Relaxed crystal structures

CoAl(BO3)2 (R-3), relaxed in r2SCAN:
{"group": "R-3", "cell": {"a": 4.461, "c": 13.711}, "sites": [["Co", "3a", 0, 0, 0], ["Al", "3b", 0, 0, 0.5], ["B", "6c", 0, 0, 0.2519], ["O", "18f", 0.307, -0.0026, 0.25]]}
